Relaxed structures from a DFT study of a 4-layer stack of BN in Ab Bc Cb Bc stacking; sites lettered from the bottom, anions in capitals

They can include metastable forms, forms that only their symmetry keeps from distorting, and reference structures, such as a clean host or a free molecule. Many lattices were held, and may come from another functional.

A free-standing sheet (4 B and 4 N atoms), relaxed in r2SCAN+rVV10:
8
Lattice="2.1632 -1.2489 0 2.1632 1.2489 0 0 0 24" pbc="T T F"
N 0 0 7.081
B 1.442 0 7.083
N 1.442 0 10.36
B 2.884 0 10.36
B 1.442 0 13.636
N 2.884 0 13.636
N 1.442 0 16.923
B 2.884 0 16.921

A free-standing sheet (4 B and 4 N atoms), relaxed in rev-vdW-DF2:
8
Lattice="2.1726 -1.2544 0 2.1726 1.2544 0 0 0 24" pbc="T T F"
N 0 0 7.085
B 1.448 0 7.086
N 1.448 0 10.359
B 2.897 0 10.36
B 1.448 0 13.635
N 2.897 0 13.635
N 1.448 0 16.92
B 2.897 0 16.919

A free-standing sheet (4 B and 4 N atoms), relaxed in optB86b-vdW:
8
Lattice="2.1739 -1.2551 0 2.1739 1.2551 0 0 0 24" pbc="T T F"
N 0 0 7.106
B 1.449 0 7.107
N 1.449 0 10.364
B 2.899 0 10.365
B 1.449 0 13.629
N 2.899 0 13.629
N 1.449 0 16.901
B 2.899 0 16.899

A free-standing sheet (4 B and 4 N atoms), relaxed in LDA:
8
Lattice="2.156 -1.2447 0 2.156 1.2447 0 0 0 24" pbc="T T F"
N 0 0 7.14
B 1.437 0 7.142
N 1.437 0 10.368
B 2.875 0 10.369
B 1.437 0 13.622
N 2.875 0 13.622
N 1.437 0 16.87
B 2.875 0 16.868
